Relaxed surfaces of W2TiAu (P4/nmm)

Miller indices refer to the conventional cell with roughly a = 3.2 Å, c = 25.3 Å. A slab's termination, or an adsorbate's site, needn't be the most stable one. Unless it was free, the lattice is the bulk crystal's, which may come from another functional.

A (001) slab (4 Au, 4 Ti and 8 W atoms, net moment 3 μB), relaxed in r2SCAN:
16
Lattice="3.1662 0 0 0 3.1662 0 0 0 39.1529" pbc="T T F"
Au 2.375 2.375 7.353
Ti 0.792 0.792 8.982
Au 2.375 2.375 10.885
Ti 0.792 0.792 12.471
W 2.375 2.375 14.052
W 0.792 0.792 15.597
W 2.375 2.375 17.217
W 0.792 0.792 18.773
W 2.375 2.375 20.38
W 0.792 0.792 21.936
W 2.375 2.375 23.556
W 0.792 0.792 25.101
Ti 2.375 2.375 26.682
Au 0.792 0.792 28.268
Ti 2.375 2.375 30.171
Au 0.792 0.792 31.8
